Relaxed surfaces of KMoTa2N12Si6 (P-62m)

Miller indices refer to the conventional cell with roughly a = 5.1 Å, c = 12.0 Å. A slab's termination, or an adsorbate's site, needn't be the most stable one. Unless it was free, the lattice is the bulk crystal's, which may come from another functional.

A (0001) slab with O added as an adsorbate (2 K, 2 Mo, 24 N, 1 O, 12 Si and 4 Ta atoms), relaxed in r2SCAN with the first 31 atoms held:
45
Lattice="5.0729 0 0 0 8.7865 0 0 0 27.5812" pbc="T T F"
K 5.06 0 6.773
N 3.388 0 9.018
N 0.839 1.449 9.012
N 3.386 2.921 9.021
N 0.85 4.393 9.015
N 3.386 5.865 9.021
N 0.839 7.337 9.012
Si 1.697 0 9.608
Si 4.221 1.48 9.607
Si 1.693 2.935 9.56
Si 4.233 4.393 9.557
Si 1.693 5.852 9.56
Si 4.221 7.307 9.607
N 1.69 0 11.293
N 4.23 1.453 11.292
N 1.69 2.919 11.263
N 4.228 4.393 11.262
N 1.69 5.868 11.263
N 4.23 7.334 11.292
Ta 2.537 1.464 12.549
Ta 0.001 2.929 12.532
Mo 2.537 4.393 12.518
Ta 0.001 5.858 12.532
Ta 2.537 7.322 12.549
Mo 0.001 0 12.563
N 1.692 0 13.819
N 4.227 1.474 13.818
N 1.693 2.94 13.789
N 4.226 4.393 13.788
N 1.693 5.846 13.789
N 4.227 7.312 13.818
Si 1.71 2.956 15.534
Si 1.71 5.831 15.534
Si 1.699 0 15.555
Si 4.231 1.493 15.557
Si 4.231 7.293 15.557
N 3.396 0 16.024
N 0.856 1.478 16.029
N 0.856 7.309 16.029
N 3.375 2.917 16.09
N 0.898 4.393 16.121
N 3.375 5.869 16.09
Si 4.237 4.393 16.687
O 4.246 4.393 18.265
K 1.696 4.393 18.913

A (0001) slab (2 K, 2 Mo, 24 N, 12 Si and 4 Ta atoms), relaxed in r2SCAN with the first 31 atoms held:
44
Lattice="5.0729 0 0 0 8.7865 0 0 0 27.5812" pbc="T T F"
K 5.06 0 6.773
N 3.388 0 9.018
N 0.839 1.449 9.012
N 3.386 2.921 9.021
N 0.85 4.393 9.015
N 3.386 5.865 9.021
N 0.839 7.337 9.012
Si 1.697 0 9.608
Si 4.221 1.48 9.607
Si 1.693 2.935 9.56
Si 4.233 4.393 9.557
Si 1.693 5.852 9.56
Si 4.221 7.307 9.607
N 1.69 0 11.293
N 4.23 1.453 11.292
N 1.69 2.919 11.263
N 4.228 4.393 11.262
N 1.69 5.868 11.263
N 4.23 7.334 11.292
Ta 2.537 1.464 12.549
Ta 0.001 2.929 12.532
Mo 2.537 4.393 12.518
Ta 0.001 5.858 12.532
Ta 2.537 7.322 12.549
Mo 0.001 0 12.563
N 1.692 0 13.819
N 4.227 1.474 13.818
N 1.693 2.94 13.789
N 4.226 4.393 13.788
N 1.693 5.846 13.789
N 4.227 7.312 13.818
Si 1.698 0 15.524
Si 4.231 1.458 15.521
Si 1.687 2.914 15.474
Si 4.235 4.393 15.472
Si 1.687 5.873 15.474
Si 4.231 7.328 15.521
N 3.387 0 16.066
N 0.851 1.472 16.06
N 3.376 2.944 16.069
N 0.853 4.393 16.063
N 3.376 5.842 16.069
N 0.851 7.315 16.06
K 2.524 4.393 18.304
